Relaxed structures from a DFT study of CHCHCHCHCHCHCCH adsorbed on Cu(111)

They can include metastable forms and reference structures, such as a clean host or a free molecule. Learned potentials proposed many of the starting structures, and made any amorphous part.

A slab (C8Cu64H7), relaxed in rev-vdW-DF2 with the first 32 atoms held:
79
Lattice="10.2041 0 0 -5.102 8.837 0 0 0 22.5" pbc="T T F"
Cu 1.276 0.736 6
Cu 3.826 0.736 6
Cu 6.378 0.736 6
Cu 8.929 0.736 6
Cu 0 2.946 6
Cu 2.551 2.946 6
Cu 5.102 2.946 6
Cu 7.653 2.946 6
Cu -1.276 5.155 6
Cu 1.275 5.155 6
Cu 3.826 5.155 6
Cu 6.378 5.155 6
Cu -2.551 7.364 6
Cu 0 7.364 6
Cu 2.551 7.364 6
Cu 5.102 7.364 6
Cu 0 0 8.083
Cu 2.551 0 8.083
Cu 5.102 0 8.083
Cu 7.653 0 8.083
Cu -1.276 2.209 8.083
Cu 1.275 2.209 8.083
Cu 3.826 2.209 8.083
Cu 6.378 2.209 8.083
Cu -2.551 4.418 8.083
Cu 0 4.418 8.083
Cu 2.551 4.418 8.083
Cu 5.102 4.418 8.083
Cu -3.827 6.628 8.083
Cu -1.276 6.628 8.083
Cu 1.276 6.628 8.083
Cu 3.826 6.628 8.083
Cu -0.024 1.48 10.13
Cu 7.619 1.486 10.119
Cu 1.261 3.687 10.134
Cu 6.35 3.719 10.149
Cu -2.568 5.915 10.137
Cu -0.047 5.909 10.142
Cu 2.538 5.915 10.123
Cu 3.8 8.116 10.13
Cu 2.519 1.494 10.213
Cu 5.059 1.485 10.156
Cu -1.293 3.695 10.159
Cu 3.782 3.693 10.175
Cu 5.112 5.905 10.154
Cu -3.852 8.146 10.199
Cu -1.318 8.129 10.215
Cu 1.219 8.102 10.166
Cu 1.277 5.197 12.127
Cu 8.841 0.729 12.174
Cu 6.356 0.75 12.176
Cu -0.035 2.945 12.178
Cu 7.6 2.919 12.174
Cu 5.088 2.999 12.179
Cu -1.272 5.068 12.241
Cu 3.817 5.21 12.189
Cu 2.513 7.374 12.194
Cu 5.014 7.396 12.198
Cu 3.828 0.794 12.265
Cu 2.53 3.053 12.289
Cu 6.375 5.174 12.301
Cu -0.042 7.348 12.279
Cu -2.675 7.43 12.256
Cu 1.158 0.76 12.363
C -2.583 5.888 13.743
C -1.378 6.512 13.719
C 1.215 2.18 13.76
H 0.313 2.7 14.166
H -2.434 8.799 14.407
C 3.636 0.468 14.49
C 2.367 2.605 14.453
C 3.59 1.86 14.578
C -0.373 7.109 14.553
H -3.074 5.658 14.701
C -0.338 8.48 14.785
H 4.482 2.399 14.919
H 0.436 6.471 14.921
H 2.316 3.52 15.061
H 5.669 0.092 15.206

A slab (C8Cu64H7), relaxed in rev-vdW-DF2 with the first 32 atoms held:
79
Lattice="10.2041 0 0 -5.102 8.837 0 0 0 22.5" pbc="T T F"
Cu 1.276 0.736 6
Cu 3.826 0.736 6
Cu 6.378 0.736 6
Cu 8.929 0.736 6
Cu 0 2.946 6
Cu 2.551 2.946 6
Cu 5.102 2.946 6
Cu 7.653 2.946 6
Cu -1.276 5.155 6
Cu 1.275 5.155 6
Cu 3.826 5.155 6
Cu 6.378 5.155 6
Cu -2.551 7.364 6
Cu 0 7.364 6
Cu 2.551 7.364 6
Cu 5.102 7.364 6
Cu 0 0 8.083
Cu 2.551 0 8.083
Cu 5.102 0 8.083
Cu 7.653 0 8.083
Cu -1.276 2.209 8.083
Cu 1.275 2.209 8.083
Cu 3.826 2.209 8.083
Cu 6.378 2.209 8.083
Cu -2.551 4.418 8.083
Cu 0 4.418 8.083
Cu 2.551 4.418 8.083
Cu 5.102 4.418 8.083
Cu -3.827 6.628 8.083
Cu -1.276 6.628 8.083
Cu 1.276 6.628 8.083
Cu 3.826 6.628 8.083
Cu 5.09 1.491 10.144
Cu 1.247 3.681 10.139
Cu 3.784 3.691 10.138
Cu 6.36 3.708 10.132
Cu -2.581 5.899 10.134
Cu 2.518 5.919 10.147
Cu 5.078 5.915 10.141
Cu -1.298 8.112 10.146
Cu -0.005 1.489 10.174
Cu 2.547 1.469 10.177
Cu 7.621 1.492 10.162
Cu -1.261 3.671 10.166
Cu -0.045 5.917 10.154
Cu -3.857 8.149 10.171
Cu 1.23 8.124 10.162
Cu 3.779 8.109 10.162
Cu 1.205 5.154 12.136
Cu 3.864 0.729 12.246
Cu 8.893 0.75 12.161
Cu 2.559 2.974 12.199
Cu 5.074 3.019 12.176
Cu 7.607 3.02 12.189
Cu -1.353 5.143 12.197
Cu 3.779 5.192 12.179
Cu 6.317 5.189 12.218
Cu -2.626 7.346 12.178
Cu 5.048 7.383 12.194
Cu 1.313 0.744 12.317
Cu 6.396 0.875 12.286
Cu -0.135 7.281 12.278
Cu 2.438 7.362 12.258
Cu -0.081 2.95 12.361
C 5.07 0.008 13.705
C 1.189 8.224 13.718
C 1.103 2.323 13.796
H 1.878 3.081 14.08
H 8.671 0.973 14.268
C 1.245 1.211 14.648
C 9.186 0.075 14.652
H 4.59 0.273 14.659
C 1.997 7.519 14.669
C 0.344 0.147 14.922
C 3.311 7.783 15.019
H 1.536 6.617 15.088
H 2.178 1.152 15.226
H -4.33 8.138 15.474
H 3.821 7.019 15.616

A slab (C8Cu64H7), relaxed in rev-vdW-DF2 with the first 32 atoms held:
79
Lattice="10.2041 0 0 -5.102 8.837 0 0 0 22.5" pbc="T T F"
Cu 1.276 0.736 6
Cu 3.826 0.736 6
Cu 6.378 0.736 6
Cu 8.929 0.736 6
Cu 0 2.946 6
Cu 2.551 2.946 6
Cu 5.102 2.946 6
Cu 7.653 2.946 6
Cu -1.276 5.155 6
Cu 1.275 5.155 6
Cu 3.826 5.155 6
Cu 6.378 5.155 6
Cu -2.551 7.364 6
Cu 0 7.364 6
Cu 2.551 7.364 6
Cu 5.102 7.364 6
Cu 0 0 8.083
Cu 2.551 0 8.083
Cu 5.102 0 8.083
Cu 7.653 0 8.083
Cu -1.276 2.209 8.083
Cu 1.275 2.209 8.083
Cu 3.826 2.209 8.083
Cu 6.378 2.209 8.083
Cu -2.551 4.418 8.083
Cu 0 4.418 8.083
Cu 2.551 4.418 8.083
Cu 5.102 4.418 8.083
Cu -3.827 6.628 8.083
Cu -1.276 6.628 8.083
Cu 1.276 6.628 8.083
Cu 3.826 6.628 8.083
Cu 2.522 1.481 10.131
Cu 5.087 1.474 10.146
Cu -1.312 3.695 10.141
Cu 1.244 3.701 10.125
Cu 3.785 3.691 10.111
Cu 2.523 5.933 10.145
Cu 5.081 5.899 10.135
Cu 1.258 8.126 10.149
Cu -0.054 1.468 10.154
Cu 7.612 1.503 10.217
Cu 6.353 3.72 10.179
Cu -2.583 5.914 10.171
Cu -0.02 5.934 10.152
Cu -3.831 8.104 10.152
Cu -1.301 8.093 10.228
Cu 3.79 8.12 10.179
Cu 4.994 2.974 12.15
Cu -1.247 5.194 12.14
Cu 1.25 0.769 12.168
Cu 3.746 0.78 12.198
Cu -0.003 2.956 12.156
Cu 2.499 2.961 12.208
Cu 7.612 3.035 12.246
Cu 1.252 5.139 12.187
Cu 3.763 5.13 12.158
Cu 6.275 5.187 12.244
Cu 5.08 7.373 12.177
Cu 6.252 0.835 12.269
Cu 8.893 0.75 12.291
Cu 2.552 7.297 12.288
Cu 0.024 7.393 12.322
Cu -2.538 7.399 12.402
C 7.503 0.047 13.766
C 1.271 8.138 13.77
C -3.61 6.603 13.851
C -2.484 4.367 14.288
H -1.464 4.794 14.253
H 5.783 7.207 14.305
C 6.631 5.311 14.403
C 8.538 0.672 14.524
C 7.586 2.976 14.478
H 6.569 2.581 14.591
C 8.664 2.063 14.679
H 0.759 7.888 14.711
H 9.32 0.028 14.939
H -0.57 2.455 15.001
H 5.791 4.977 15.03

A slab (C8Cu64H7), relaxed in rev-vdW-DF2 with the first 32 atoms held:
79
Lattice="10.2041 0 0 -5.102 8.837 0 0 0 22.5" pbc="T T F"
Cu 1.276 0.736 6
Cu 3.826 0.736 6
Cu 6.378 0.736 6
Cu 8.929 0.736 6
Cu 0 2.946 6
Cu 2.551 2.946 6
Cu 5.102 2.946 6
Cu 7.653 2.946 6
Cu -1.276 5.155 6
Cu 1.275 5.155 6
Cu 3.826 5.155 6
Cu 6.378 5.155 6
Cu -2.551 7.364 6
Cu 0 7.364 6
Cu 2.551 7.364 6
Cu 5.102 7.364 6
Cu 0 0 8.083
Cu 2.551 0 8.083
Cu 5.102 0 8.083
Cu 7.653 0 8.083
Cu -1.276 2.209 8.083
Cu 1.275 2.209 8.083
Cu 3.826 2.209 8.083
Cu 6.378 2.209 8.083
Cu -2.551 4.418 8.083
Cu 0 4.418 8.083
Cu 2.551 4.418 8.083
Cu 5.102 4.418 8.083
Cu -3.827 6.628 8.083
Cu -1.276 6.628 8.083
Cu 1.276 6.628 8.083
Cu 3.826 6.628 8.083
Cu -0.029 1.466 10.122
Cu -1.295 3.678 10.139
Cu 1.261 3.677 10.14
Cu 6.345 3.712 10.149
Cu -2.583 5.895 10.136
Cu -0.031 5.904 10.118
Cu 2.54 5.919 10.12
Cu 1.242 8.118 10.137
Cu 3.799 8.121 10.136
Cu 2.517 1.464 10.223
Cu 5.041 1.47 10.18
Cu 7.606 1.522 10.162
Cu 3.772 3.681 10.169
Cu 5.101 5.887 10.169
Cu -3.846 8.11 10.214
Cu -1.327 8.12 10.205
Cu -1.184 5.132 12.147
Cu 1.296 5.196 12.141
Cu 8.817 0.747 12.181
Cu 6.345 0.757 12.193
Cu -0.028 2.932 12.161
Cu 5.045 2.954 12.181
Cu 3.763 5.193 12.194
Cu 0.013 7.371 12.185
Cu 2.501 7.389 12.215
Cu 4.993 7.368 12.198
Cu 1.11 0.707 12.305
Cu 2.539 2.999 12.284
Cu 7.571 3.02 12.273
Cu -2.617 7.27 12.288
Cu 3.822 0.705 12.355
Cu 6.224 5.151 12.359
C 1.221 2.136 13.708
C -2.547 4.534 13.69
C -2.2 5.878 13.772
H 0.419 2.776 14.146
H -2.939 8.534 14.242
C 2.436 2.333 14.393
C -1.89 8.8 14.435
C 3.479 1.336 14.523
H 7.766 3.895 14.585
C -1.387 6.423 14.842
H 4.424 1.657 14.974
C -1.097 7.751 15.013
H 2.554 3.206 15.05
H -0.87 5.691 15.477
H -0.279 8.036 15.683

A slab (C8Cu64H7), relaxed in rev-vdW-DF2 with the first 32 atoms held:
79
Lattice="10.2041 0 0 -5.102 8.837 0 0 0 22.5" pbc="T T F"
Cu 1.276 0.736 6
Cu 3.826 0.736 6
Cu 6.378 0.736 6
Cu 8.929 0.736 6
Cu 0 2.946 6
Cu 2.551 2.946 6
Cu 5.102 2.946 6
Cu 7.653 2.946 6
Cu -1.276 5.155 6
Cu 1.275 5.155 6
Cu 3.826 5.155 6
Cu 6.378 5.155 6
Cu -2.551 7.364 6
Cu 0 7.364 6
Cu 2.551 7.364 6
Cu 5.102 7.364 6
Cu 0 0 8.083
Cu 2.551 0 8.083
Cu 5.102 0 8.083
Cu 7.653 0 8.083
Cu -1.276 2.209 8.083
Cu 1.275 2.209 8.083
Cu 3.826 2.209 8.083
Cu 6.378 2.209 8.083
Cu -2.551 4.418 8.083
Cu 0 4.418 8.083
Cu 2.551 4.418 8.083
Cu 5.102 4.418 8.083
Cu -3.827 6.628 8.083
Cu -1.276 6.628 8.083
Cu 1.276 6.628 8.083
Cu 3.826 6.628 8.083
Cu -0.026 1.491 10.13
Cu 7.618 1.48 10.136
Cu -1.292 3.731 10.141
Cu 1.272 3.682 10.149
Cu 6.368 3.707 10.117
Cu -0.043 5.926 10.148
Cu 3.801 8.128 10.13
Cu 2.54 1.488 10.174
Cu 5.061 1.492 10.163
Cu 3.805 3.704 10.165
Cu -2.611 5.91 10.194
Cu 2.546 5.899 10.167
Cu 5.063 5.908 10.158
Cu -3.827 8.1 10.171
Cu -1.306 8.111 10.209
Cu 1.207 8.092 10.157
Cu 6.371 0.734 12.172
Cu 1.202 0.774 12.174
Cu 8.893 0.772 12.21
Cu 5.181 2.936 12.156
Cu -0.035 2.971 12.188
Cu 7.669 2.955 12.16
Cu -1.325 5.163 12.227
Cu 1.229 5.166 12.159
Cu 6.248 5.178 12.246
Cu 2.518 7.415 12.176
Cu 5.035 7.431 12.188
Cu 3.787 0.766 12.252
Cu 2.528 2.985 12.258
Cu 3.721 5.272 12.349
Cu -2.65 7.415 12.334
Cu 0.005 7.337 12.354
C 5.055 4.373 13.734
C 3.925 3.632 13.763
C -1.673 6.701 13.862
H -2.006 5.711 14.243
C 4.727 0.854 14.375
H 5.491 1.639 14.421
C 3.068 2.707 14.4
C 3.389 1.311 14.477
C -0.508 7.111 14.542
C 0.152 8.375 14.529
H 5.607 4.569 14.667
H 2.604 0.615 14.781
H 2.128 3.056 14.838
H 1.189 8.354 14.882
H 0.021 6.349 15.134
